Relaxed crystal structures

LiBTe2 (I-42d), relaxed in r2SCAN+rVV10:
{"group": "I-42d", "cell": {"a": 6.177, "c": 9.722}, "sites": [["Li", "4a", 0, 0, 0], ["B", "4b", 0, 0, 0.5], ["Te", "8d", 0.311, 0.25, 0.125]]}
